Relaxed structures from a DFT study of the reaction N-H* + SiMe3(NHSiMe3) → N-SiMe3* + SiMe3(NH2) (first ligand exchange) on β-Si3N4(0001) with 6.0 NH2 and 6.0 NH per nm²

They can include metastable forms and reference structures, such as a clean host or a free molecule. Learned potentials proposed many of the starting structures, and made any amorphous part.

A slab (C6H64N70Si47), relaxed in r2SCAN+rVV10 with the first 60 atoms held:
187
Lattice="13.1581 0 0 -6.5791 11.3953 0 0 0 27.5" pbc="T T F"
H 10.907 0.976 6
H 6.859 1.361 6
H 1.971 1.461 6
H 4.328 4.775 6
H 0.28 5.159 6
H 8.55 5.26 6
H -2.251 8.573 6
H 6.859 8.958 6
H 1.971 9.058 6
H 4.546 1.866 6.36
H -0.657 2.727 6.36
H 9.269 3.005 6.359
H -2.033 5.664 6.36
H 5.922 6.525 6.36
H 2.689 6.803 6.359
H 4.546 9.463 6.36
H -0.657 10.323 6.36
H -3.89 10.602 6.359
N 8.772 0 7.197
Si 10.487 0.212 7.197
Si 7.731 1.379 7.197
Si 1.52 2.207 7.197
N -0.203 2.392 7.197
N 4.609 2.426 7.197
N 8.752 2.779 7.197
N 2.193 3.798 7.197
Si 3.908 4.011 7.197
Si 1.152 5.177 7.197
Si 8.099 6.006 7.197
N -1.97 6.225 7.197
N 6.376 6.191 7.197
N 2.173 6.577 7.197
N -4.386 7.597 7.197
Si -2.672 7.809 7.197
Si 7.731 8.975 7.197
Si 1.52 9.804 7.197
N -0.203 9.989 7.197
N 4.609 10.023 7.197
N -4.406 10.375 7.197
N 4.386 0 8.649
N 10.985 1.02 8.649
N 1.97 1.372 8.649
N 6.783 1.406 8.649
Si 5.059 1.591 8.649
Si -1.152 2.42 8.649
Si 9.251 3.586 8.649
N -2.193 3.799 8.649
N 4.406 4.818 8.649
N 0.203 5.205 8.649
N 8.549 5.171 8.649
Si -1.52 5.389 8.649
Si 5.427 6.218 8.649
Si 2.672 7.384 8.649
N 4.386 7.597 8.649
N -2.173 8.617 8.649
N 1.97 8.969 8.649
N 6.782 9.003 8.649
Si 5.059 9.188 8.649
Si -1.152 10.017 8.649
Si -3.908 11.183 8.649
N 8.772 0 10.133
Si 10.493 0.2 10.103
Si 7.738 1.391 10.102
Si 1.506 2.208 10.102
N -0.219 2.391 10.094
N 4.617 2.413 10.094
N 8.76 2.792 10.094
N 2.193 3.799 10.131
Si 3.914 3.999 10.102
Si 1.159 5.189 10.102
Si 8.085 6.006 10.102
N -1.962 6.211 10.094
N 6.36 6.19 10.095
N 2.181 6.591 10.094
N -4.386 7.597 10.132
Si -2.665 7.797 10.102
Si 7.738 8.987 10.102
Si 1.505 9.804 10.102
N -0.219 9.989 10.094
N 4.617 10.009 10.095
N -4.398 10.389 10.095
N 4.385 0.001 11.648
N 10.99 1.002 11.557
N 1.952 1.376 11.556
N 6.795 1.422 11.557
Si 5.075 1.587 11.555
Si -1.163 2.407 11.556
Si 9.247 3.602 11.556
N -2.192 3.798 11.648
N 4.412 4.8 11.556
N 0.216 5.218 11.556
N 8.532 5.175 11.556
Si -1.504 5.385 11.555
Si 5.416 6.207 11.556
Si 2.667 7.4 11.556
N -2.167 8.599 11.556
N 1.95 8.973 11.556
N 6.795 9.017 11.557
Si 5.075 9.184 11.557
Si -1.164 10.006 11.556
Si -3.912 11.198 11.556
N 4.386 7.597 11.65
N -0.155 2.421 12.935
N 4.558 2.451 12.936
N 8.757 2.725 12.938
N -2.018 6.25 12.937
N 6.423 6.218 12.938
N 2.179 6.514 12.935
N -0.157 10.026 12.937
N 4.558 10.049 12.938
N -4.405 10.322 12.938
Si 10.478 0.229 13.024
Si 7.724 1.366 13.021
Si 1.538 2.207 13.02
Si 3.898 4.025 13.018
Si 1.143 5.157 13.019
Si 8.117 6.007 13.019
Si -2.682 7.822 13.018
Si 7.723 8.96 13.021
Si 1.537 9.809 13.019
N 8.772 0.003 13.194
N 2.194 3.797 13.187
N -4.386 7.597 13.186
H 4.138 1.817 13.616
H 9.516 2.678 13.618
H -0.498 3.095 13.619
H -2.437 5.616 13.617
H 2.944 6.46 13.608
H 6.084 6.898 13.618
H 4.135 9.416 13.617
H -3.651 10.283 13.622
H -0.494 10.714 13.61
N 10.93 1.133 14.424
N 6.714 1.307 14.422
N 2.099 1.377 14.429
N 4.341 4.928 14.425
N 0.14 5.089 14.424
N 8.681 5.174 14.425
N -2.232 8.724 14.422
N 2.091 8.949 14.407
N 6.72 8.888 14.425
H 11.911 1.336 14.548
H 6.037 2.048 14.531
H 1.792 7.986 14.483
H -1.251 8.931 14.543
H 1.782 0.429 14.572
H 8.373 4.222 14.559
H 5.322 5.133 14.556
H -0.535 5.827 14.561
H 6.046 9.627 14.567
H 10.499 0.836 15.288
H 7.207 1.127 15.285
H 2.048 1.919 15.281
H 3.909 4.61 15.281
H 0.615 4.845 15.281
H 8.629 5.708 15.281
H -2.663 8.423 15.285
H 7.196 8.65 15.283
H 2.013 9.423 15.296
H 4.206 8.344 16.017
H -0.777 10.569 16.171
H 8.81 0.057 16.279
H 2.293 6.073 16.326
H 0.706 8.258 17.061
C 4.308 8.459 17.099
H 4.492 9.517 17.306
C -0.81 10.629 17.262
C 8.676 0.206 17.355
C 2.447 6.078 17.41
H 5.198 7.905 17.413
H 5.373 0.221 17.512
H 8.35 1.237 17.516
H 3.291 5.418 17.626
N 1.369 8.75 17.648
H -1.531 9.888 17.62
H 9.656 0.097 17.827
H 1.559 5.657 17.888
Si 2.795 7.821 17.993
Si 0.864 10.362 18.041
C 3.157 7.846 19.829
C 0.748 10.623 19.889
H 6.977 0.239 20.111
H 3.988 7.177 20.064
H 3.444 8.845 20.167
H 0.048 9.918 20.342
H 2.292 7.532 20.417
H 1.713 10.494 20.384

A slab (C6H64N70Si47), relaxed in r2SCAN+rVV10 with the first 60 atoms held:
187
Lattice="13.1581 0 0 -6.5791 11.3953 0 0 0 27.5" pbc="T T F"
H 10.907 0.976 6
H 6.859 1.361 6
H 1.971 1.461 6
H 4.328 4.775 6
H 0.28 5.159 6
H 8.55 5.26 6
H -2.251 8.573 6
H 6.859 8.958 6
H 1.971 9.058 6
H 4.546 1.866 6.36
H -0.657 2.727 6.36
H 9.269 3.005 6.359
H -2.033 5.664 6.36
H 5.922 6.525 6.36
H 2.689 6.803 6.359
H 4.546 9.463 6.36
H -0.657 10.323 6.36
H -3.89 10.602 6.359
N 8.772 0 7.197
Si 10.487 0.212 7.197
Si 7.731 1.379 7.197
Si 1.52 2.207 7.197
N -0.203 2.392 7.197
N 4.609 2.426 7.197
N 8.752 2.779 7.197
N 2.193 3.798 7.197
Si 3.908 4.011 7.197
Si 1.152 5.177 7.197
Si 8.099 6.006 7.197
N -1.97 6.225 7.197
N 6.376 6.191 7.197
N 2.173 6.577 7.197
N -4.386 7.597 7.197
Si -2.672 7.809 7.197
Si 7.731 8.975 7.197
Si 1.52 9.804 7.197
N -0.203 9.989 7.197
N 4.609 10.023 7.197
N -4.406 10.375 7.197
N 4.386 0 8.649
N 10.985 1.02 8.649
N 1.97 1.372 8.649
N 6.783 1.406 8.649
Si 5.059 1.591 8.649
Si -1.152 2.42 8.649
Si 9.251 3.586 8.649
N -2.193 3.799 8.649
N 4.406 4.818 8.649
N 0.203 5.205 8.649
N 8.549 5.171 8.649
Si -1.52 5.389 8.649
Si 5.427 6.218 8.649
Si 2.672 7.384 8.649
N 4.386 7.597 8.649
N -2.173 8.617 8.649
N 1.97 8.969 8.649
N 6.782 9.003 8.649
Si 5.059 9.188 8.649
Si -1.152 10.017 8.649
Si -3.908 11.183 8.649
N 8.772 0 10.131
Si 10.493 0.2 10.102
Si 7.738 1.39 10.102
Si 1.506 2.208 10.102
N -0.219 2.391 10.094
N 4.617 2.413 10.094
N 8.76 2.792 10.094
N 2.193 3.799 10.132
Si 3.914 3.999 10.102
Si 1.159 5.189 10.102
Si 8.085 6.006 10.102
N -1.962 6.211 10.095
N 6.36 6.19 10.095
N 2.181 6.591 10.094
N -4.386 7.597 10.131
Si -2.665 7.797 10.101
Si 7.738 8.987 10.102
Si 1.505 9.804 10.103
N -0.219 9.989 10.095
N 4.617 10.01 10.095
N -4.399 10.389 10.094
N 4.385 0 11.648
N 10.991 1.002 11.556
N 1.951 1.376 11.556
N 6.795 1.421 11.556
Si 5.075 1.586 11.555
Si -1.163 2.408 11.555
Si 9.247 3.601 11.556
N -2.192 3.798 11.647
N 4.412 4.8 11.556
N 0.217 5.218 11.557
N 8.532 5.174 11.556
Si -1.503 5.385 11.556
Si 5.416 6.206 11.556
Si 2.667 7.401 11.555
N 4.386 7.597 11.649
N -2.167 8.599 11.556
N 1.95 8.973 11.558
N 6.794 9.016 11.556
Si 5.075 9.185 11.557
Si -1.164 10.005 11.556
Si -3.913 11.198 11.556
N -0.156 2.422 12.936
N 4.559 2.45 12.937
N 8.757 2.725 12.937
N -2.015 6.249 12.938
N 6.422 6.218 12.938
N 2.181 6.518 12.935
N -0.159 10.024 12.938
N 4.56 10.049 12.94
N -4.406 10.321 12.938
Si 10.476 0.229 13.02
Si 7.724 1.366 13.019
Si 1.538 2.208 13.02
Si 3.898 4.024 13.019
Si 1.146 5.16 13.019
Si 8.117 6.005 13.019
Si -2.682 7.821 13.017
Si 7.724 8.957 13.018
Si 1.536 9.808 13.022
N 8.771 0.002 13.187
N 2.194 3.797 13.186
N -4.386 7.595 13.182
H 4.14 1.817 13.618
H 9.513 2.679 13.619
H -0.5 3.095 13.621
H -2.429 5.617 13.622
H 2.945 6.463 13.608
H 6.084 6.897 13.619
H 4.137 9.414 13.617
H -3.648 10.276 13.619
H -0.497 10.708 13.613
N 10.921 1.137 14.422
N 6.721 1.306 14.427
N 2.098 1.375 14.427
N 4.34 4.928 14.423
N 0.149 5.099 14.431
N 8.678 5.174 14.427
N -2.242 8.724 14.422
N 6.723 8.884 14.427
N 2.087 8.96 14.421
H 11.904 1.332 14.546
H 6.047 2.05 14.541
H 1.782 7.998 14.497
H 1.787 0.424 14.562
H 8.368 4.222 14.563
H 5.318 5.14 14.558
H -0.516 5.846 14.57
H -1.265 8.938 14.559
H 6.066 9.637 14.57
H 10.51 0.793 15.28
H 7.225 1.134 15.285
H 2.041 1.91 15.282
H 3.902 4.628 15.282
H 0.642 4.872 15.284
H 8.617 5.709 15.282
H -2.685 8.429 15.28
H 7.222 8.669 15.279
H 1.968 9.443 15.304
H 4.292 9.92 16.048
H -0.646 10.618 16.122
H 3.45 6.986 16.217
H 8.689 0.685 16.877
C 4.502 9.908 17.12
C -0.836 10.45 17.185
C 3.619 6.995 17.297
H 1.151 8.351 17.348
H -1.345 9.488 17.287
H 5.546 9.609 17.252
H 4.645 6.655 17.464
H 4.404 10.927 17.502
H -1.535 11.224 17.513
N 1.696 9.124 17.708
H 2.949 6.266 17.761
C 8.277 0.658 17.889
H 7.638 1.536 18.016
Si 3.361 8.709 17.989
Si 0.731 10.479 18.197
H 9.113 0.765 18.585
C 3.762 8.754 19.818
H 4.797 8.452 20.001
C 0.283 10.415 20.015
H -0.298 9.518 20.243
H 3.643 9.761 20.226
H -0.316 11.282 20.306
H 3.111 8.087 20.388
H 1.173 10.399 20.647

A slab (C6H64N70Si47), relaxed in r2SCAN+rVV10 with the first 60 atoms held:
187
Lattice="13.1581 0 0 -6.5791 11.3953 0 0 0 27.5" pbc="T T F"
H 10.907 0.976 6
H 6.859 1.361 6
H 1.971 1.461 6
H 4.328 4.775 6
H 0.28 5.159 6
H 8.55 5.26 6
H -2.251 8.573 6
H 6.859 8.958 6
H 1.971 9.058 6
H 4.546 1.866 6.36
H -0.657 2.727 6.36
H 9.269 3.005 6.359
H -2.033 5.664 6.36
H 5.922 6.525 6.36
H 2.689 6.803 6.359
H 4.546 9.463 6.36
H -0.657 10.323 6.36
H -3.89 10.602 6.359
N 8.772 0 7.197
Si 10.487 0.212 7.197
Si 7.731 1.379 7.197
Si 1.52 2.207 7.197
N -0.203 2.392 7.197
N 4.609 2.426 7.197
N 8.752 2.779 7.197
N 2.193 3.798 7.197
Si 3.908 4.011 7.197
Si 1.152 5.177 7.197
Si 8.099 6.006 7.197
N -1.97 6.225 7.197
N 6.376 6.191 7.197
N 2.173 6.577 7.197
N -4.386 7.597 7.197
Si -2.672 7.809 7.197
Si 7.731 8.975 7.197
Si 1.52 9.804 7.197
N -0.203 9.989 7.197
N 4.609 10.023 7.197
N -4.406 10.375 7.197
N 4.386 0 8.649
N 10.985 1.02 8.649
N 1.97 1.372 8.649
N 6.783 1.406 8.649
Si 5.059 1.591 8.649
Si -1.152 2.42 8.649
Si 9.251 3.586 8.649
N -2.193 3.799 8.649
N 4.406 4.818 8.649
N 0.203 5.205 8.649
N 8.549 5.171 8.649
Si -1.52 5.389 8.649
Si 5.427 6.218 8.649
Si 2.672 7.384 8.649
N 4.386 7.597 8.649
N -2.173 8.617 8.649
N 1.97 8.969 8.649
N 6.782 9.003 8.649
Si 5.059 9.188 8.649
Si -1.152 10.017 8.649
Si -3.908 11.183 8.649
N 8.772 0 10.135
Si 10.494 0.2 10.102
Si 7.737 1.391 10.104
Si 1.506 2.208 10.101
N -0.218 2.393 10.092
N 4.618 2.413 10.094
N 8.759 2.792 10.095
N 2.194 3.799 10.131
Si 3.914 3.999 10.102
Si 1.159 5.19 10.102
Si 8.085 6.006 10.102
N -1.961 6.212 10.093
N 6.36 6.19 10.095
N 2.18 6.592 10.095
N -4.386 7.596 10.131
Si -2.664 7.797 10.1
Si 7.737 8.986 10.102
Si 1.506 9.804 10.104
N -0.219 9.991 10.095
N 4.616 10.009 10.095
N -4.4 10.389 10.094
N 4.382 0.001 11.647
N 10.996 1 11.554
N 1.95 1.376 11.556
N 6.794 1.425 11.564
Si 5.072 1.587 11.555
Si -1.161 2.409 11.552
Si 9.251 3.603 11.554
N -2.19 3.799 11.642
N 4.415 4.797 11.557
N 0.217 5.222 11.557
N 8.529 5.172 11.557
Si -1.502 5.386 11.554
Si 5.416 6.206 11.556
Si 2.667 7.401 11.556
N 4.385 7.595 11.646
N -2.166 8.599 11.553
N 1.948 8.974 11.562
N 6.793 9.016 11.556
Si 5.074 9.182 11.556
Si -1.165 10.008 11.555
Si -3.916 11.198 11.556
N -0.154 2.433 12.932
N 4.546 2.442 12.939
N 8.775 2.721 12.938
N -2.022 6.248 12.934
N 6.42 6.217 12.939
N 2.183 6.517 12.936
N -0.156 10.041 12.935
N 4.556 10.043 12.938
N -4.407 10.32 12.937
Si 10.484 0.226 13.018
Si 7.734 1.368 13.021
Si 1.537 2.211 13.019
Si 3.897 4.025 13.02
Si 1.145 5.163 13.021
Si 8.114 6.005 13.021
Si -2.687 7.82 13.011
Si 7.72 8.959 13.021
Si 1.538 9.809 13.028
N 8.779 0.004 13.196
N 2.193 3.799 13.186
N 8.768 7.595 13.182
H 4.086 1.811 13.597
H 9.545 2.664 13.605
H -0.492 3.115 13.611
H -2.437 5.616 13.618
H 2.942 6.47 13.616
H 6.079 6.893 13.622
H 4.139 9.411 13.622
H -3.649 10.27 13.618
H -0.499 10.709 13.624
N 10.953 1.14 14.405
N 2.101 1.375 14.422
N 6.735 1.359 14.444
H 5.981 2.038 14.404
N 4.344 4.922 14.427
N 0.143 5.101 14.428
N 8.677 5.172 14.426
N -2.237 8.732 14.403
N 6.721 8.888 14.43
N 2.068 8.956 14.43
H 11.937 1.358 14.486
H 1.783 7.988 14.497
H -1.256 8.947 14.506
H 1.8 0.421 14.56
H 8.383 4.215 14.553
H 5.324 5.125 14.56
H -0.526 5.846 14.558
H 6.054 9.632 14.575
H 10.587 0.792 15.279
H 7.279 1.531 15.282
H 2.064 1.906 15.28
H 3.914 4.599 15.283
H 0.636 4.896 15.287
H 8.615 5.698 15.286
H -2.635 8.414 15.275
H 7.211 8.66 15.284
H 1.918 9.438 15.307
H -1.926 10.923 15.932
H 3.831 10.266 16.144
H -0.196 8.06 16.276
H 0.702 11.21 16.289
H 9.185 1.994 16.354
C -2.027 10.816 17.014
H -2.941 10.246 17.204
C 3.808 10.35 17.233
N 0.863 10.888 17.242
C -0.398 8.2 17.34
H 4.414 0.421 17.433
C 9.233 1.8 17.429
H -1.307 7.642 17.586
H 3.728 9.33 17.62
H 4.773 10.752 17.558
H 10.21 2.155 17.766
Si -0.53 10.015 17.8
Si 8.968 -0.001 17.882
H 8.47 2.419 17.909
H 0.428 7.738 17.889
C -0.726 10.108 19.657
C 2.425 11.247 19.743
H -1.668 9.623 19.93
H -0.774 11.14 20.01
H 9.964 0.231 20.103
H 2.341 10.212 20.079
H 8.216 0.43 20.226
H 0.07 9.6 20.202

A slab (C6H64N70Si47), relaxed in r2SCAN+rVV10 with the first 60 atoms held:
187
Lattice="13.1581 0 0 -6.5791 11.3953 0 0 0 27.5" pbc="T T F"
H 10.907 0.976 6
H 6.859 1.361 6
H 1.971 1.461 6
H 4.328 4.775 6
H 0.28 5.159 6
H 8.55 5.26 6
H -2.251 8.573 6
H 6.859 8.958 6
H 1.971 9.058 6
H 4.546 1.866 6.36
H -0.657 2.727 6.36
H 9.268 3.005 6.359
H -2.033 5.664 6.36
H 5.922 6.525 6.36
H 2.69 6.803 6.359
H 4.546 9.463 6.36
H -0.657 10.323 6.36
H -3.89 10.602 6.359
N 8.772 0 7.197
Si 10.487 0.212 7.197
Si 7.731 1.378 7.197
Si 1.52 2.207 7.197
N -0.203 2.392 7.197
N 4.609 2.426 7.197
N 8.752 2.779 7.197
N 2.193 3.798 7.197
Si 3.908 4.011 7.197
Si 1.152 5.177 7.197
Si 8.099 6.006 7.197
N -1.97 6.225 7.197
N 6.376 6.19 7.197
N 2.173 6.577 7.197
N -4.386 7.597 7.197
Si -2.672 7.809 7.197
Si 7.731 8.975 7.197
Si 1.52 9.804 7.197
N -0.203 9.989 7.197
N 4.609 10.023 7.197
N -4.406 10.375 7.197
N 4.386 0 8.649
N 10.985 1.02 8.649
N 1.97 1.372 8.649
N 6.782 1.406 8.649
Si 5.059 1.591 8.649
Si -1.152 2.42 8.649
Si 9.251 3.586 8.649
N -2.193 3.798 8.649
N 4.406 4.818 8.649
N 0.203 5.205 8.649
N 8.549 5.171 8.649
Si -1.52 5.39 8.649
Si 5.427 6.218 8.649
Si 2.672 7.384 8.649
N 4.386 7.597 8.649
N -2.173 8.617 8.649
N 1.97 8.969 8.649
N 6.782 9.003 8.649
Si 5.059 9.188 8.649
Si -1.152 10.017 8.649
Si -3.908 11.183 8.649
N 8.771 -0.001 10.132
Si 10.492 0.201 10.103
Si 7.738 1.39 10.103
Si 1.505 2.207 10.103
N -0.219 2.392 10.095
N 4.618 2.414 10.095
N 8.759 2.792 10.095
N 2.193 3.799 10.135
Si 3.914 3.999 10.103
Si 1.159 5.189 10.102
Si 8.085 6.006 10.103
N -1.963 6.211 10.094
N 6.359 6.19 10.095
N 2.182 6.589 10.095
N -4.387 7.596 10.132
Si -2.665 7.797 10.102
Si 7.738 8.987 10.101
Si 1.506 9.804 10.103
N -0.219 9.987 10.095
N 4.616 10.01 10.094
N -4.398 10.389 10.094
N 10.989 1.002 11.557
N 1.952 1.376 11.557
N 6.795 1.421 11.558
Si 5.076 1.584 11.555
Si -1.164 2.408 11.556
Si 9.245 3.601 11.558
N 10.964 3.798 11.648
N 4.412 4.801 11.561
N 0.216 5.219 11.555
N 8.526 5.173 11.559
Si -1.505 5.385 11.555
Si 5.416 6.209 11.556
Si 2.666 7.398 11.558
N -2.169 8.599 11.556
N 1.95 8.97 11.558
N 6.795 9.019 11.554
Si 5.075 9.185 11.555
Si -1.163 10.003 11.556
Si -3.909 11.199 11.553
N -2.191 11.394 11.644
N 4.385 7.597 11.65
N -0.159 2.418 12.938
N 4.553 2.443 12.937
N 8.754 2.722 12.939
N -2.03 6.25 12.932
N 6.419 6.231 12.941
N 2.178 6.513 12.938
N -0.159 10.014 12.939
N 4.557 10.048 12.934
N -4.397 10.322 12.934
Si 10.475 0.227 13.021
Si 7.723 1.36 13.022
Si 1.535 2.203 13.024
Si 3.894 4.018 13.018
Si 1.139 5.155 13.021
Si 8.116 6.01 13.022
Si -2.685 7.825 13.02
Si 7.726 8.966 13.014
Si 1.536 9.804 13.021
N 2.191 3.795 13.193
N 8.768 7.6 13.183
N 2.192 11.393 13.185
H 4.13 1.807 13.613
H 9.508 2.68 13.624
H -0.499 3.098 13.618
H -2.45 5.617 13.612
H 2.921 6.487 13.634
H 6.092 6.935 13.603
H 4.14 9.414 13.614
H -3.642 10.276 13.617
H -0.501 10.687 13.624
N 10.918 1.121 14.432
N 6.72 1.29 14.427
N 2.094 1.37 14.43
N 4.387 4.884 14.447
N 0.111 5.091 14.402
H 5.377 5.109 14.448
N 8.674 5.176 14.428
N -2.243 8.721 14.43
N 6.718 8.917 14.414
N 2.099 8.965 14.425
H -0.573 5.825 14.512
H 6.067 9.681 14.531
H 1.791 0.414 14.554
H 11.9 1.327 14.556
H 6.049 2.032 14.56
H 8.367 4.223 14.557
H 1.778 8.017 14.561
H -1.262 8.919 14.569
H 10.508 0.771 15.288
H 7.213 1.077 15.284
H 2.021 1.897 15.29
H 4.166 4.354 15.284
H 0.548 4.852 15.278
H 8.599 5.706 15.285
H -2.676 8.393 15.283
H 7.204 8.715 15.276
H 2.054 9.494 15.285
H 2.179 4.018 16.058
H 6.538 6.693 16.116
H 4.435 9.155 16.059
H 3.803 6.198 16.282
H 0.68 6.935 16.458
C 2.066 3.985 17.145
C 4.598 9.201 17.139
C 6.578 6.858 17.195
N 3.715 6.372 17.285
H 5.421 9.894 17.334
H 1.088 3.546 17.367
H 7.391 7.561 17.402
H 2.831 3.306 17.532
C 0.769 6.744 17.531
H 3.694 9.619 17.593
H 6.829 5.906 17.671
Si 4.925 7.485 17.819
Si 2.266 5.684 17.921
H -0.164 6.281 17.865
H 0.856 7.714 18.029
C 4.978 7.594 19.683
C 2.354 5.464 19.774
H 5.815 8.234 19.975
H 1.466 4.921 20.108
H 3.229 4.883 20.073
H 4.072 8.038 20.1
H 5.126 6.621 20.153
H 2.378 6.411 20.314

A slab (H45N69Si45), relaxed in r2SCAN+rVV10 with the first 60 atoms held:
159
Lattice="13.1581 0 0 -6.5791 11.3953 0 0 0 27.5" pbc="T T F"
H 10.907 0.976 6
H 6.859 1.361 6
H 1.971 1.461 6
H 4.328 4.775 6
H 0.28 5.159 6
H 8.55 5.26 6
H -2.251 8.573 6
H 6.859 8.958 6
H 1.971 9.058 6
H 4.546 1.866 6.36
H -0.657 2.727 6.36
H 9.268 3.005 6.359
H -2.033 5.664 6.36
H 5.922 6.525 6.36
H 2.69 6.803 6.359
H 4.546 9.463 6.36
H -0.657 10.323 6.36
H -3.89 10.602 6.359
N 8.772 0 7.197
Si 10.487 0.212 7.197
Si 7.731 1.378 7.197
Si 1.52 2.207 7.197
N -0.203 2.392 7.197
N 4.609 2.426 7.197
N 8.752 2.779 7.197
N 2.193 3.798 7.197
Si 3.908 4.011 7.197
Si 1.152 5.177 7.197
Si 8.099 6.006 7.197
N -1.97 6.225 7.197
N 6.376 6.19 7.197
N 2.173 6.577 7.197
N -4.386 7.597 7.197
Si -2.672 7.809 7.197
Si 7.731 8.975 7.197
Si 1.52 9.804 7.197
N -0.203 9.989 7.197
N 4.609 10.023 7.197
N -4.406 10.375 7.197
N 4.386 0 8.649
N 10.985 1.02 8.649
N 1.97 1.372 8.649
N 6.782 1.406 8.649
Si 5.059 1.591 8.649
Si -1.152 2.42 8.649
Si 9.251 3.586 8.649
N -2.193 3.798 8.649
N 4.406 4.818 8.649
N 0.203 5.205 8.649
N 8.549 5.171 8.649
Si -1.52 5.39 8.649
Si 5.427 6.218 8.649
Si 2.672 7.384 8.649
N 4.386 7.597 8.649
N -2.173 8.617 8.649
N 1.97 8.969 8.649
N 6.782 9.003 8.649
Si 5.059 9.188 8.649
Si -1.152 10.017 8.649
Si -3.908 11.183 8.649
N 8.772 0 10.132
Si 10.493 0.201 10.102
Si 7.738 1.391 10.102
Si 1.506 2.208 10.102
N -0.219 2.392 10.095
N 4.617 2.413 10.095
N 8.759 2.792 10.095
N 2.193 3.798 10.132
Si 3.914 3.999 10.102
Si 1.159 5.189 10.102
Si 8.085 6.006 10.102
N -1.962 6.211 10.095
N 6.36 6.19 10.095
N 2.181 6.59 10.095
N -4.386 7.597 10.132
Si -2.665 7.797 10.102
Si 7.738 8.987 10.102
Si 1.506 9.805 10.102
N -0.219 9.989 10.095
N 4.617 10.01 10.095
N -4.399 10.389 10.095
N 4.386 0 11.649
N 10.99 1.003 11.556
N 1.952 1.376 11.556
N 6.794 1.42 11.557
Si 5.075 1.587 11.556
Si -1.163 2.409 11.556
Si 9.246 3.601 11.556
N -2.193 3.799 11.649
N 4.411 4.801 11.557
N 0.216 5.218 11.557
N 8.531 5.175 11.556
Si -1.504 5.385 11.556
Si 5.416 6.207 11.556
Si 2.667 7.4 11.557
N 4.386 7.597 11.649
N -2.168 8.599 11.556
N 1.952 8.973 11.557
N 6.795 9.017 11.556
Si 5.075 9.184 11.556
Si -1.163 10.005 11.556
Si -3.912 11.199 11.556
N -0.158 2.421 12.938
N 4.56 2.451 12.938
N 8.753 2.725 12.938
N 6.422 6.221 12.938
N -2.018 6.25 12.938
N 2.175 6.523 12.938
N -0.157 10.017 12.938
N 4.561 10.049 12.938
N -4.404 10.321 12.938
Si 10.476 0.227 13.019
Si 7.723 1.363 13.019
Si 1.537 2.209 13.019
Si 3.897 4.025 13.019
Si 1.144 5.161 13.019
Si 8.116 6.008 13.019
Si -2.681 7.824 13.019
Si 7.724 8.96 13.019
Si 1.537 9.806 13.019
N 8.772 0 13.184
N 2.193 3.798 13.184
N -4.386 7.597 13.184
H 4.14 1.818 13.618
H 9.51 2.68 13.62
H -0.496 3.099 13.62
H -2.435 5.618 13.62
H 2.931 6.477 13.62
H 6.084 6.901 13.618
H 4.144 9.416 13.62
H -3.646 10.275 13.619
H -0.497 10.696 13.62
N 10.916 1.129 14.427
N 6.721 1.294 14.426
N 2.098 1.375 14.426
N 4.341 4.928 14.425
N 0.143 5.091 14.427
N 8.677 5.175 14.427
N -2.242 8.726 14.427
N 6.722 8.891 14.426
N 2.098 8.973 14.427
H 5.321 5.141 14.544
H 1.789 0.423 14.555
H 11.896 1.335 14.56
H 6.05 2.038 14.556
H 8.364 4.225 14.56
H -0.525 5.837 14.559
H 1.788 8.021 14.557
H -1.262 8.931 14.56
H 6.053 9.637 14.555
H 10.486 0.806 15.282
H 7.215 1.086 15.283
H 2.03 1.907 15.283
H 3.928 4.594 15.285
H 0.639 4.881 15.282
H 8.61 5.711 15.281
H -2.672 8.4 15.281
H 7.218 8.687 15.282
H 2.031 9.506 15.282
